Relaxed point defects in Mg3ZnO4 (Pm-3m)

Each is one defect in a periodic cell, named by the atoms that it adds and removes. Nearby atoms may have rearranged, and its site needn't be the most stable one. Unless it was free, the lattice is the bulk crystal's, which may come from another functional.

Al in place of one Mg atom (AlMg77O104Zn26, charge +1), relaxed in r2SCAN:
208
Lattice="12.6681 4.2227 0 0 12.6681 -4.2227 4.2227 0 12.6681" pbc="T T T"
Mg 2.11 8.442 -2.111
O 4.218 8.447 -2.11
Mg 6.333 8.446 -2.109
O 2.096 10.569 -2.111
Mg 4.222 10.556 -2.111
O 6.333 10.559 -2.11
Mg 8.446 10.557 -2.111
O 10.56 10.552 -2.109
Mg 2.116 12.663 -2.111
O 4.21 12.682 -2.112
Mg 6.338 12.669 -2.111
O 8.451 12.67 -2.111
Mg 10.559 12.665 -2.112
O 12.668 12.662 -2.109
Mg 8.449 14.78 -2.112
O 10.575 14.792 -2.111
Mg 12.668 14.76 -2.112
Mg 2.116 2.111 -0.006
O 4.209 2.11 0.014
Mg 6.336 2.111 0.001
O 2.103 4.217 0.004
Zn 4.224 4.226 -0.004
O 6.334 4.223 0.004
Zn 8.447 4.223 -0.002
O 10.566 4.227 0.005
Mg 2.112 6.334 -0.002
O 4.218 6.332 0.003
Mg 6.332 6.335 0.002
O 8.459 6.335 0.018
Mg 10.554 6.333 -0.004
O 2.105 8.445 0
Zn 4.222 8.445 0
O 6.335 8.444 0.003
Zn 8.449 8.449 0.001
O 10.566 8.44 0.006
Zn 12.668 8.461 -0.018
O 12.667 10.545 0.013
Mg 2.113 10.557 0.002
O 4.22 10.558 -0.003
Mg 6.335 10.556 0
O 8.449 10.554 0.003
Mg 10.555 10.557 -0.001
O 2.103 12.673 -0.005
Zn 4.224 12.665 0.001
O 6.333 12.669 -0.003
Zn 8.446 12.668 0
O 10.562 12.668 0
Zn 12.668 12.668 0
O 8.45 14.782 -0.004
Mg 10.555 14.779 0.002
O 12.668 14.791 -0.014
O 12.669 6.333 0.145
O 1.984 2.111 2.111
Mg 4.243 2.111 2.11
O 6.341 2.115 2.111
Mg 2.114 4.228 2.111
O 4.208 4.209 2.11
Mg 6.334 4.223 2.111
O 8.46 4.238 2.111
Mg 10.555 4.217 2.111
O 12.669 4.368 2.111
O 2.093 6.322 2.11
Mg 4.218 6.334 2.111
O 6.327 6.331 2.112
Mg 8.425 6.334 2.113
O 10.684 6.334 2.112
Al 12.668 6.334 2.112
O 12.667 8.299 2.111
Mg 2.109 8.449 2.111
O 4.217 8.444 2.111
Mg 6.33 8.445 2.111
O 8.458 8.431 2.113
Mg 10.552 8.451 2.113
O 10.572 10.544 2.112
O 2.108 10.561 2.109
Mg 4.222 10.557 2.111
O 6.335 10.554 2.111
Mg 8.446 10.556 2.112
Mg 12.667 10.576 2.112
O 4.221 12.67 2.106
Mg 6.336 12.667 2.109
O 8.449 12.666 2.111
Mg 10.557 12.671 2.112
O 12.667 12.674 2.108
O 10.56 14.783 2.11
Mg 12.668 14.782 2.114
O 12.668 6.334 4.077
Mg 2.115 2.111 4.227
O 4.209 2.112 4.205
Mg 6.336 2.111 4.221
O 2.102 4.218 4.217
Zn 4.222 4.227 4.223
O 6.334 4.223 4.218
Zn 8.444 4.221 4.221
O 10.564 4.228 4.218
Zn 12.667 4.207 4.239
Mg 2.112 6.336 4.224
O 4.218 6.333 4.219
Mg 6.331 6.334 4.222
O 8.458 6.334 4.208
Mg 10.553 6.334 4.229
O 6.334 8.444 4.221
Zn 8.444 8.449 4.227
O 10.564 8.441 4.219
Zn 4.223 8.452 4.222
Zn 12.668 8.462 4.241
O 12.667 10.548 4.209
O 4.222 10.562 4.223
Mg 6.334 10.557 4.222
O 8.447 10.555 4.221
Mg 10.555 10.558 4.225
Zn 4.229 12.668 4.219
O 6.333 12.67 4.223
Zn 8.447 12.668 4.227
O 10.559 12.668 4.222
Zn 12.669 12.676 4.223
O 14.777 12.67 4.221
Mg 10.555 14.781 4.225
O 12.668 14.787 4.223
Mg 14.779 14.783 4.223
Mg 2.114 0 6.334
Mg 4.223 2.11 6.328
O 6.333 2.111 6.328
Mg 8.446 2.11 6.334
O 4.22 4.219 6.328
Mg 6.335 4.221 6.331
O 8.447 4.225 6.33
Mg 10.554 4.222 6.336
O 12.668 4.238 6.324
Mg 4.222 6.333 6.332
O 6.335 6.332 6.33
Mg 8.445 6.333 6.333
O 10.572 6.334 6.323
O 14.764 6.334 6.32
O 4.222 8.446 6.334
Mg 6.333 8.444 6.333
O 8.446 8.442 6.333
Mg 10.554 8.447 6.337
O 12.668 8.432 6.325
Mg 14.781 8.446 6.334
Mg 4.222 10.555 6.332
O 6.331 10.558 6.336
Mg 8.446 10.556 6.334
O 10.559 10.555 6.333
Mg 12.668 10.559 6.337
O 14.777 10.554 6.332
O 4.224 12.681 6.344
Mg 6.337 12.666 6.333
O 8.443 12.67 6.337
Mg 10.557 12.669 6.335
O 12.669 12.668 6.332
Mg 14.779 12.668 6.333
O 10.555 14.781 6.339
Mg 12.668 14.781 6.336
O 14.782 14.782 6.336
Mg 12.668 6.334 6.355
O 4.219 2.111 8.438
Mg 6.334 2.111 8.44
O 8.442 2.112 8.448
Zn 4.222 4.222 8.438
O 6.331 4.22 8.445
Zn 8.446 4.222 8.445
O 10.559 4.226 8.446
O 14.781 4.228 8.446
O 4.223 6.328 8.444
Mg 6.334 6.331 8.443
O 8.448 6.333 8.444
Mg 14.78 6.333 8.445
Zn 4.222 8.44 8.439
O 6.329 8.445 8.447
Zn 8.439 8.443 8.446
O 10.558 8.443 8.446
O 14.779 8.441 8.445
Mg 6.336 10.554 8.444
O 8.443 10.556 8.449
Mg 10.557 10.555 8.447
O 12.67 10.553 8.445
Mg 14.78 10.555 8.445
Zn 4.228 12.65 8.428
Zn 8.446 12.659 8.443
O 10.556 12.669 8.448
Zn 12.668 12.667 8.446
O 14.782 12.668 8.447
O 12.672 14.782 8.449
Mg 14.778 14.778 8.444
Zn 12.668 4.224 8.451
Mg 10.557 6.334 8.451
O 12.672 6.334 8.453
Zn 12.667 8.446 8.451
O 4.224 10.565 8.459
O 6.327 12.672 8.45
Mg 4.223 2.111 10.537
O 6.318 2.11 10.568
Mg 8.445 2.111 10.559
O 4.222 4.207 10.565
Mg 6.335 4.223 10.555
O 8.443 4.22 10.56
Mg 10.557 4.223 10.559
O 12.671 4.227 10.563
Mg 14.779 4.221 10.557
Mg 4.222 6.332 10.553
O 6.33 6.33 10.558
Mg 8.444 6.334 10.557
O 10.558 6.334 10.563
Mg 12.668 6.335 10.562
O 14.795 6.334 10.571
O 12.671 8.443 10.563
Mg 14.777 8.446 10.556

Si in place of one Mg atom (Mg35O48SiZn12), loosely relaxed in r2SCAN:
96
Lattice="4.2227 8.4454 4.2227 4.2227 4.2227 -8.4454 -4.2227 8.4454 -4.2227" pbc="T T T"
O 0.081 12.747 -10.658
O 2.132 8.429 -8.45
Mg -2.096 10.568 -8.462
O 0.011 10.588 -8.475
O 2.104 12.675 -8.469
O 4.199 14.773 -8.463
O 2.103 16.869 -8.467
Zn 4.211 16.864 -8.456
Zn 0.007 8.439 -8.439
Zn 4.235 8.503 -8.4
Mg 2.119 10.561 -8.437
Zn 0.009 12.717 -8.393
Mg 2.063 14.767 -8.4
Si 4.408 6.132 -6.539
O 1.886 6.3 -6.364
O -0.013 8.463 -6.353
O 4.249 8.732 -6.372
Mg 2.173 8.398 -6.349
Mg 6.29 8.49 -6.347
O -2.106 10.559 -6.349
Mg 0.029 10.553 -6.35
O 2.1 10.59 -6.344
Mg 4.22 10.66 -6.329
O -0.005 12.64 -6.284
Mg 2.097 12.681 -6.322
O 4.223 12.698 -6.337
O 2.131 14.781 -6.299
Mg 4.214 14.782 -6.329
Mg 2.095 16.888 -6.338
O 4.224 16.885 -6.336
Mg 4.227 18.965 -6.341
Mg -0.006 14.787 -6.234
Mg 2.172 6.319 -4.271
Zn 4.223 8.34 -4.328
O -2.091 8.415 -4.25
Zn 0.039 8.408 -4.257
Mg -2.022 10.534 -4.3
Zn 0.006 4.228 -4.227
O 2.136 4.22 -4.24
O -0.015 6.311 -4.202
O 2.138 8.423 -4.245
O 0.024 10.528 -4.226
Mg 2.137 10.539 -4.241
Mg 6.308 10.549 -4.231
O 4.227 10.581 -4.209
Zn 0.008 12.646 -4.213
O 2.105 12.663 -4.214
Zn 4.215 12.67 -4.211
O 6.351 12.671 -4.228
O -0.001 14.78 -4.198
Mg 2.112 14.777 -4.224
O 4.189 14.776 -4.242
Mg 6.281 14.77 -4.187
O 2.118 16.902 -4.225
O 4.242 6.3 -3.938
O -2.145 10.465 -2.205
Mg -2.101 4.209 -2.104
O 0.01 4.2 -2.077
Mg 2.123 4.235 -2.107
O -2.113 6.316 -2.116
Mg 0.026 6.322 -2.115
O 2.097 6.328 -2.078
Mg -2.025 8.366 -2.136
O 0.022 8.442 -2.135
Mg 2.137 8.429 -2.125
O 4.23 8.469 -2.087
Mg 0.03 10.534 -2.128
O 2.102 10.542 -2.115
Mg 4.216 10.545 -2.126
O 6.357 10.579 -2.124
O -0.028 12.639 -2.117
Mg 2.102 12.643 -2.116
O 4.181 12.639 -2.105
Mg 6.28 12.698 -2.124
Mg 0.001 14.761 -2.13
O 2.097 14.767 -2.113
Mg 4.163 14.772 -2.112
Mg 2.122 16.891 -2.132
Zn 0.005 16.782 -0.105
O 2.108 4.204 0.006
O -0.003 6.391 -0.029
Mg 2.1 6.352 0.01
Zn 0.001 8.462 -0.013
O 2.117 8.464 0.004
Zn 4.228 8.462 -0.009
Mg 2.116 10.554 -0.005
O 4.232 10.576 0.003
O 2.102 12.652 0.003
O -0.001 14.748 -0.004
Mg 2.117 14.751 -0.004
O 0.083 2.017 0.082
O 2.148 6.38 2.11
Mg 2.116 8.463 2.106
O 4.236 8.461 2.091
O 2.132 10.557 2.132
Mg 4.237 10.563 2.082

Si in place of one Mg atom (Mg77O104SiZn26, charge +2), relaxed in r2SCAN:
208
Lattice="12.6681 4.2227 0 0 12.6681 -4.2227 4.2227 0 12.6681" pbc="T T T"
Mg 2.113 8.433 -2.112
O 4.215 8.447 -2.109
Mg 6.331 8.446 -2.107
O 10.562 10.545 -2.106
O 2.082 10.575 -2.112
Mg 4.222 10.555 -2.111
O 6.332 10.56 -2.11
Mg 8.446 10.556 -2.109
O 12.669 12.647 -2.109
Mg 2.119 12.657 -2.111
O 4.202 12.695 -2.113
Mg 6.346 12.665 -2.112
O 8.457 12.67 -2.11
Mg 10.557 12.656 -2.111
Mg 12.668 14.702 -2.112
Mg 8.453 14.779 -2.111
O 10.588 14.799 -2.11
Mg 2.119 2.111 -0.012
O 4.2 2.109 0.027
O 2.091 4.209 0.011
Zn 4.224 4.226 -0.005
O 6.334 4.223 0.009
Zn 8.447 4.221 -0.001
O 10.58 4.234 0.014
Mg 2.11 6.332 -0.002
O 4.211 6.327 0.005
Mg 6.325 6.335 0.001
O 8.469 6.334 0.032
Mg 10.552 6.333 -0.007
O 2.1 8.445 -0.001
Zn 4.22 8.445 -0.001
O 6.333 8.443 0.005
O 10.576 8.433 0.015
Zn 8.446 8.451 0.002
Zn 12.667 8.47 -0.027
O 12.666 10.536 0.026
Mg 2.114 10.557 0.001
O 4.216 10.561 -0.006
Mg 6.334 10.556 0
O 8.452 10.552 0.007
Mg 10.554 10.556 0
O 2.093 12.681 -0.013
Zn 4.226 12.663 0
O 6.335 12.671 -0.005
Zn 8.448 12.668 0
O 10.568 12.668 0.001
Zn 12.668 12.668 -0.001
O 8.457 14.786 -0.006
Mg 10.557 14.781 0.002
O 12.669 14.8 -0.026
O 12.669 6.333 0.277
O 1.87 2.111 2.11
Mg 4.29 2.11 2.109
O 6.352 2.116 2.11
Mg 2.115 4.233 2.11
O 4.197 4.195 2.11
Mg 6.334 4.223 2.111
Mg 10.554 4.213 2.112
O 8.472 4.251 2.111
O 12.67 4.499 2.112
O 2.08 6.315 2.11
Mg 4.214 6.334 2.111
O 6.316 6.329 2.112
Mg 8.377 6.335 2.114
O 10.799 6.334 2.114
Si 12.668 6.334 2.112
O 12.667 8.169 2.112
O 4.21 8.444 2.11
Mg 6.322 8.448 2.111
O 8.466 8.418 2.114
Mg 2.111 8.458 2.111
Mg 10.549 8.456 2.114
O 10.586 10.538 2.113
O 2.105 10.568 2.106
Mg 4.222 10.558 2.109
O 6.336 10.553 2.11
Mg 8.445 10.557 2.112
Mg 12.668 10.634 2.113
O 4.219 12.674 2.1
Mg 6.338 12.667 2.107
O 8.452 12.665 2.11
Mg 10.553 12.679 2.113
O 12.666 12.69 2.107
O 10.563 14.789 2.108
Mg 12.668 14.786 2.117
O 12.668 6.335 3.946
Mg 2.118 2.111 4.23
O 4.2 2.112 4.19
Mg 6.344 2.111 4.221
O 2.091 4.211 4.209
Zn 4.222 4.229 4.222
O 6.334 4.223 4.213
Zn 8.445 4.22 4.224
O 10.576 4.236 4.212
O 4.212 6.331 4.215
Mg 6.325 6.335 4.225
O 8.467 6.334 4.196
Mg 10.55 6.335 4.236
O 6.333 8.443 4.219
O 10.575 8.434 4.213
Zn 4.221 8.453 4.221
Zn 8.441 8.45 4.228
O 12.666 10.543 4.198
O 4.221 10.565 4.223
Mg 6.333 10.557 4.221
O 8.449 10.552 4.219
Mg 10.554 10.559 4.226
Mg 14.778 10.561 4.224
Zn 4.228 12.663 4.212
O 6.331 12.671 4.222
Zn 8.446 12.668 4.227
O 10.561 12.668 4.221
Zn 12.668 12.684 4.229
O 14.773 12.671 4.219
Mg 10.554 14.783 4.227
O 12.668 14.792 4.224
Mg 14.779 14.785 4.224
Zn 12.669 4.198 4.252
Zn 12.669 8.476 4.253
Mg 2.114 0.002 6.334
Mg 4.225 2.11 6.321
O 6.334 2.111 6.321
Mg 8.448 2.111 6.333
O 4.216 4.216 6.32
Mg 6.335 4.222 6.328
O 8.45 4.228 6.326
Mg 10.554 4.225 6.338
O 12.669 4.252 6.32
Mg 4.221 6.333 6.329
O 6.335 6.331 6.327
Mg 8.444 6.333 6.333
O 10.585 6.336 6.318
O 14.75 6.336 6.311
O 4.221 8.446 6.334
Mg 6.332 8.443 6.332
O 8.448 8.44 6.33
Mg 10.553 8.448 6.339
O 12.667 8.42 6.32
Mg 14.78 8.447 6.333
Mg 4.222 10.552 6.329
O 6.329 10.559 6.337
Mg 8.445 10.556 6.335
O 10.561 10.554 6.332
Mg 12.668 10.562 6.339
O 14.773 10.551 6.329
O 4.224 12.694 6.35
Mg 6.338 12.665 6.332
O 8.441 12.672 6.34
Mg 10.557 12.67 6.336
O 12.669 12.668 6.332
Mg 14.779 12.668 6.333
O 10.555 14.782 6.341
Mg 12.669 14.781 6.339
O 14.785 14.785 6.339
Mg 12.667 6.335 6.415
O 4.217 2.111 8.421
Mg 6.337 2.111 8.431
O 8.441 2.112 8.448
Zn 4.221 4.226 8.429
O 6.329 4.217 8.443
Zn 8.445 4.221 8.445
O 10.561 4.228 8.448
O 14.781 4.232 8.446
O 4.222 6.323 8.443
Mg 6.334 6.329 8.441
O 8.448 6.332 8.443
Mg 14.78 6.334 8.446
Zn 4.222 8.434 8.434
O 6.327 8.444 8.447
Zn 8.439 8.443 8.445
O 10.56 8.441 8.446
O 14.778 8.436 8.445
Mg 6.337 10.553 8.443
Mg 10.557 10.555 8.448
O 12.67 10.551 8.445
Mg 14.78 10.552 8.444
Zn 4.228 12.64 8.418
Zn 8.448 12.658 8.443
O 10.557 12.67 8.45
Zn 12.67 12.666 8.446
O 14.786 12.667 8.448
Mg 10.565 14.778 8.443
Mg 14.781 14.777 8.444
Zn 12.668 4.22 8.46
Mg 10.553 6.335 8.461
O 12.674 6.335 8.47
Zn 12.667 8.452 8.46
O 4.225 10.572 8.47
O 8.441 10.558 8.451
O 6.317 12.679 8.457
O 12.678 14.785 8.453
Mg 4.224 2.111 10.477
O 6.305 2.108 10.574
Mg 8.446 2.111 10.558
O 4.221 4.193 10.571
Mg 6.336 4.22 10.553
O 8.44 4.217 10.564
Mg 10.556 4.223 10.561
O 12.675 4.23 10.571
Mg 14.78 4.221 10.558
Mg 4.222 6.327 10.55
O 6.327 6.324 10.56
Mg 8.442 6.333 10.557
O 10.557 6.333 10.57
Mg 12.667 6.335 10.57
O 14.809 6.332 10.581
O 12.673 8.44 10.57
Mg 14.777 8.444 10.558

Si in place of one Mg atom (Mg35O48SiZn12, charge +2), loosely relaxed in HSE06:
96
Lattice="4.2227 8.4454 4.2227 4.2227 4.2227 -8.4454 -4.2227 8.4454 -4.2227" pbc="T T T"
O 2.09 10.562 -10.558
O 0.005 12.943 -10.561
O 1.864 14.769 -10.56
O 0.002 10.565 -8.465
O 2.1 12.67 -8.456
O 2.1 16.879 -8.456
O 2.127 8.438 -8.438
O 4.223 10.544 -8.43
Mg 2.113 10.554 -8.447
Zn 0.002 12.643 -8.424
Mg 2.12 14.776 -8.439
O 4.219 19.008 -8.423
O 4.224 6.332 -8.162
O 2.364 6.339 -6.337
Si 4.226 6.33 -6.332
O 4.221 8.162 -6.335
O 0.014 8.423 -6.334
Mg 2.105 8.457 -6.335
Mg 0.002 10.549 -6.331
O 2.135 10.546 -6.336
O 6.311 10.533 -6.33
O -2.129 10.554 -6.322
Mg 4.227 10.635 -6.336
O -0.001 12.681 -6.346
Mg 2.11 12.678 -6.336
O 4.222 12.691 -6.336
Mg 0.001 14.776 -6.256
O 2.084 14.78 -6.35
Mg 4.225 14.777 -6.336
Mg 2.114 16.885 -6.337
O 4.226 16.863 -6.336
Mg 4.221 18.921 -6.337
O 4.224 6.332 -4.504
O 2.127 4.228 -4.231
O 0.018 6.331 -4.245
Mg 2.108 6.332 -4.216
O -2.121 8.449 -4.216
Zn 0.001 8.443 -4.224
O 2.124 8.435 -4.233
Zn 4.225 8.468 -4.202
O 4.229 10.545 -4.25
Mg -2.104 10.552 -4.234
O -0.014 10.555 -4.205
Mg 2.119 10.556 -4.227
Mg 6.336 10.554 -4.223
Zn 0.001 12.665 -4.216
O 2.111 12.665 -4.226
Zn 4.225 12.673 -4.224
O 6.348 12.675 -4.217
O -0.008 14.777 -4.199
Mg 2.105 14.777 -4.217
O 4.238 14.78 -4.198
Mg 6.327 14.778 -4.235
O 2.112 16.889 -4.224
Zn 4.224 16.882 -4.223
Mg 2.115 18.999 -4.232
O 0.003 4.204 -2.102
Mg 2.113 4.22 -2.114
Mg 0.001 6.336 -2.119
O 2.133 6.332 -2.127
Mg -2.102 8.428 -2.114
Mg 2.122 8.443 -2.114
O 4.231 8.418 -2.131
O -0.011 8.461 -2.115
Mg 0.067 10.552 -2.114
O 2.131 10.554 -2.122
Mg 4.23 10.559 -2.12
O 6.361 10.574 -2.118
O -0.022 12.637 -2.107
Mg -2.107 12.668 -2.112
Mg 2.113 12.666 -2.114
O 4.249 12.693 -2.119
Mg 6.333 12.663 -2.115
Mg -0.003 14.771 -2.107
O 2.096 14.777 -2.104
Mg 4.161 14.778 -2.113
Mg 2.103 16.889 -2.112
Zn 0.002 4.244 -0.025
O 2.099 4.211 0.004
Mg 2.11 6.332 0.007
Zn 0.002 8.449 -0.004
O 2.114 8.441 -0.003
Zn 4.224 8.442 -0.001
O -0.013 10.55 -0.028
Mg 2.12 10.553 -0.01
O 4.233 10.554 -0.026
Zn 0.001 12.657 -0.003
O 2.116 12.665 -0.001
Zn 4.226 12.665 -0.01
Mg 2.107 14.775 0.001
Zn 0.001 16.862 -0.024
Mg 4.226 10.554 2.032
Mg 2.111 8.446 2.111
O 4.216 8.467 2.128
O 2.142 10.551 2.123
Mg 2.115 12.653 2.109

Si in place of one Mg atom (Mg35O48SiZn12, charge +1, atomic moments summing to 0.7 μB), relaxed in HSE06:
96
Lattice="4.2227 8.4454 4.2227 4.2227 4.2227 -8.4454 -4.2227 8.4454 -4.2227" pbc="T T T"
O 2.094 10.569 -10.558
O 0.002 12.948 -10.56
O 1.87 14.777 -10.559
O 0.002 10.561 -8.465
O 2.101 12.672 -8.456
O 2.101 16.879 -8.455
O 2.125 8.437 -8.439
O 4.224 10.547 -8.43
Mg 2.113 10.554 -8.447
Zn 0.002 12.641 -8.424
Mg 2.119 14.776 -8.439
O 4.219 19.007 -8.424
O 4.225 6.332 -8.163
O 2.356 6.331 -6.335
Si 4.224 6.331 -6.336
O 4.224 8.161 -6.335
O 0.016 8.425 -6.334
Mg 2.107 8.45 -6.335
Mg 0 10.549 -6.331
O 2.132 10.539 -6.336
O 6.308 10.542 -6.331
O -2.131 10.554 -6.322
Mg 4.223 10.633 -6.336
O 0 12.682 -6.345
Mg 2.11 12.67 -6.335
O 4.224 12.691 -6.336
Mg 0.001 14.776 -6.258
O 2.086 14.772 -6.35
Mg 4.224 14.777 -6.336
Mg 2.112 16.877 -6.337
O 4.225 16.863 -6.336
Mg 4.226 18.921 -6.336
O 4.224 6.331 -4.509
O 2.126 4.228 -4.231
O 0.018 6.331 -4.243
Mg 2.108 6.332 -4.216
O -2.122 8.449 -4.217
Zn 0.001 8.443 -4.224
O 2.125 8.436 -4.233
Zn 4.225 8.467 -4.202
O 4.229 10.547 -4.248
Mg -2.104 10.553 -4.233
O -0.014 10.554 -4.206
Mg 2.118 10.556 -4.227
Mg 6.336 10.554 -4.225
Zn 0 12.663 -4.217
O 2.112 12.666 -4.225
Zn 4.225 12.673 -4.222
O 6.347 12.675 -4.217
O -0.007 14.776 -4.2
Mg 2.108 14.777 -4.217
O 4.239 14.779 -4.199
Mg 6.33 14.778 -4.232
O 2.112 16.888 -4.224
Zn 4.224 16.881 -4.222
Mg 2.115 18.998 -4.232
O 0.003 4.203 -2.104
Mg 2.113 4.22 -2.113
Mg 0.003 6.336 -2.118
O 2.133 6.331 -2.127
Mg -2.104 8.435 -2.114
Mg 2.12 8.441 -2.114
O 4.23 8.419 -2.129
O -0.013 8.46 -2.115
Mg 0.065 10.552 -2.115
O 2.132 10.554 -2.12
Mg 4.232 10.559 -2.119
O 6.363 10.566 -2.118
O -0.021 12.638 -2.108
Mg -2.106 12.674 -2.113
Mg 2.113 12.665 -2.114
O 4.247 12.692 -2.118
Mg 6.333 12.656 -2.115
Mg -0.006 14.771 -2.108
O 2.094 14.776 -2.106
Mg 4.161 14.778 -2.112
Mg 2.106 16.889 -2.112
Zn 0.001 4.245 -0.025
O 2.1 4.212 0.004
Mg 2.11 6.332 0.006
Zn 0.002 8.449 -0.004
O 2.114 8.443 -0.002
Zn 4.224 8.443 -0.001
O -0.013 10.552 -0.027
Mg 2.118 10.553 -0.009
O 4.232 10.554 -0.026
Zn 0.002 12.658 -0.004
O 2.115 12.664 -0.002
Zn 4.226 12.667 -0.009
Mg 2.108 14.774 0.001
Zn 0.001 16.863 -0.024
Mg 4.225 10.555 2.033
Mg 2.114 8.453 2.11
O 4.219 8.466 2.126
O 2.14 10.558 2.124
Mg 2.115 12.66 2.108

Si in place of one Mg atom (Mg35O48SiZn12), loosely relaxed in HSE06:
96
Lattice="4.2227 8.4454 4.2227 4.2227 4.2227 -8.4454 -4.2227 8.4454 -4.2227" pbc="T T T"
O 0.086 12.769 -10.653
Mg -2.097 10.568 -8.461
O 0.011 10.588 -8.475
O 2.106 12.675 -8.467
O 4.198 14.773 -8.462
O 2.104 16.868 -8.468
Zn 4.213 16.867 -8.452
Zn 0.004 8.443 -8.443
O 2.132 8.426 -8.448
Zn 4.233 8.505 -8.4
Mg 2.118 10.563 -8.437
Zn 0.009 12.715 -8.392
Mg 2.066 14.766 -8.396
O 4.31 6.244 -8.343
Si 4.414 6.137 -6.534
O 1.89 6.299 -6.365
O -0.013 8.463 -6.355
O 4.248 8.724 -6.371
Mg 2.176 8.39 -6.349
Mg 6.29 8.493 -6.348
O -2.107 10.559 -6.346
Mg 0.03 10.551 -6.348
O 2.098 10.587 -6.345
Mg 4.217 10.661 -6.329
O -0.005 12.637 -6.285
Mg 2.099 12.678 -6.32
O 4.225 12.7 -6.337
O 2.132 14.781 -6.299
Mg 4.214 14.783 -6.328
O 6.355 14.779 -6.311
Mg 2.097 16.889 -6.337
O 4.225 16.885 -6.336
Mg 4.228 18.967 -6.339
Mg -0.007 14.787 -6.234
Mg 2.178 6.319 -4.279
Zn 4.227 8.337 -4.334
O -2.087 8.411 -4.253
Zn 0.034 8.41 -4.256
Mg -2.025 10.532 -4.298
Zn 0.006 4.225 -4.229
O 2.136 4.221 -4.243
O -0.012 6.308 -4.203
O 2.135 8.421 -4.247
O 0.018 10.53 -4.224
Mg 2.134 10.537 -4.24
O 4.227 10.581 -4.21
Mg 6.308 10.551 -4.229
Zn 0.005 12.651 -4.214
O 2.103 12.661 -4.215
Zn 4.211 12.668 -4.212
O 6.351 12.673 -4.225
O 0 14.78 -4.197
Mg 2.113 14.775 -4.224
O 4.191 14.776 -4.244
Mg 6.279 14.768 -4.186
O 2.118 16.902 -4.226
O 4.244 6.3 -3.947
O -2.165 10.463 -2.205
Mg -2.1 4.209 -2.105
O 0.01 4.199 -2.078
Mg 2.121 4.235 -2.106
O -2.113 6.317 -2.115
Mg 0.029 6.321 -2.117
O 2.099 6.328 -2.081
Mg -2.027 8.367 -2.137
O 0.018 8.442 -2.134
Mg 2.135 8.43 -2.128
O 4.232 8.469 -2.09
Mg 0.029 10.535 -2.128
O 2.104 10.541 -2.115
Mg 4.217 10.543 -2.13
O 6.361 10.581 -2.123
O -0.031 12.638 -2.116
Mg 2.101 12.641 -2.118
O 4.182 12.636 -2.108
Mg 6.279 12.7 -2.125
Mg -0.002 14.761 -2.129
O 2.092 14.765 -2.114
Mg 4.158 14.771 -2.112
Mg 2.122 16.889 -2.133
Zn 0.011 16.787 -0.101
O 2.108 4.206 0.008
O -0.004 6.389 -0.031
Mg 2.102 6.355 0.008
Zn 0.007 8.46 -0.011
O 2.118 8.466 0.003
Zn 4.228 8.463 -0.013
Mg 2.116 10.554 -0.006
O 4.233 10.575 0
O 2.102 12.651 0.002
Mg 2.119 14.75 -0.006
O 0 14.751 0
O 2.146 6.38 2.111
Mg 2.117 8.463 2.107
O 4.238 8.463 2.093
Mg 4.238 10.564 2.082

Sn in place of one Zn atom (Mg36O48SnZn11, charge +2), loosely relaxed in r2SCAN:
96
Lattice="4.2227 8.4454 4.2227 4.2227 4.2227 -8.4454 -4.2227 8.4454 -4.2227" pbc="T T T"
O -0.001 12.666 -10.62
O 2.122 16.888 -8.451
O 2.121 8.447 -8.448
O -0.004 10.562 -8.446
Mg 2.111 10.561 -8.437
Zn -0.004 12.667 -8.389
O 2.092 12.666 -8.446
Mg 2.108 14.774 -8.439
Mg 0.001 6.333 -6.335
O 2.12 6.323 -6.344
Mg 4.223 6.387 -6.281
O -0.001 8.443 -6.33
O 4.225 8.447 -6.348
Mg 2.113 8.452 -6.332
O -2.119 10.55 -6.327
Mg 0.011 10.559 -6.332
O 2.113 10.555 -6.335
Mg 4.216 10.561 -6.333
O -0.008 12.665 -6.316
Mg 2.105 12.665 -6.33
O 4.221 12.669 -6.317
O 2.109 14.774 -6.336
Mg 4.212 14.774 -6.337
Mg 2.107 16.877 -6.339
O 4.223 16.888 -6.345
Mg 4.221 18.948 -6.283
O 2.116 4.219 -4.224
O 0 6.339 -4.226
Mg 2.114 6.335 -4.215
O 4.223 6.316 -4.227
O -2.176 8.443 -4.226
Zn 0.056 8.445 -4.228
O 2.129 8.442 -4.23
Zn 4.217 8.445 -4.219
O -0.004 10.539 -4.223
Mg 6.278 10.503 -4.226
Mg -2.058 10.61 -4.223
Mg 2.111 10.556 -4.225
O 4.225 10.572 -4.225
Zn 0.005 12.668 -4.229
O 2.093 12.669 -4.218
Zn 4.166 12.667 -4.22
O 6.395 12.669 -4.224
Sn 8.441 12.666 -4.22
O -0.003 14.796 -4.221
Mg 2.106 14.776 -4.234
O 4.22 14.773 -4.221
Mg 6.28 14.832 -4.223
O 2.105 16.892 -4.225
Zn 4.222 16.89 -4.224
Mg 0.001 2.165 -2.166
Mg 0 14.724 -2.168
Mg 2.164 16.891 -2.166
O -0.003 4.224 -2.102
Mg 2.113 4.234 -2.11
O -2.12 6.34 -2.122
Mg 0.01 6.338 -2.111
O 2.112 6.337 -2.113
Mg 4.222 6.333 -2.113
Mg -2.059 8.444 -2.058
O -0.001 8.442 -2.132
Mg 2.115 8.446 -2.116
O 4.228 8.446 -2.131
O -2.121 10.546 -2.122
Mg 0.007 10.551 -2.114
O 2.11 10.555 -2.115
Mg 4.212 10.553 -2.116
O 6.341 10.561 -2.122
O -0.005 12.664 -2.101
Mg 2.108 12.658 -2.116
O 4.221 12.669 -2.118
Mg 6.281 12.665 -2.061
O 2.103 14.787 -2.105
Zn 4.226 8.445 -0.058
O -0.001 2.048 -0.001
O 2.099 4.224 0.002
Zn 0.001 4.277 0
Mg 2.112 6.338 -0.01
O -0.001 6.356 0
Zn -0.001 8.445 -0.001
O 2.13 8.446 -0.001
O -0.002 10.534 -0.002
Mg 2.108 10.551 -0.012
O 4.224 10.55 -0.002
Mg 6.333 10.555 -0.002
Zn -0.002 12.613 -0.002
O 2.1 12.664 0
Zn 4.222 12.668 -0.001
Mg 2.163 14.724 -0.002
O -0.001 14.841 -0.003
Mg 2.11 4.222 2.11
O 2.121 6.343 2.117
Mg 2.055 8.445 2.056
O 2.12 10.549 2.118
Mg 2.11 12.668 2.11
O 4.222 8.446 2.173
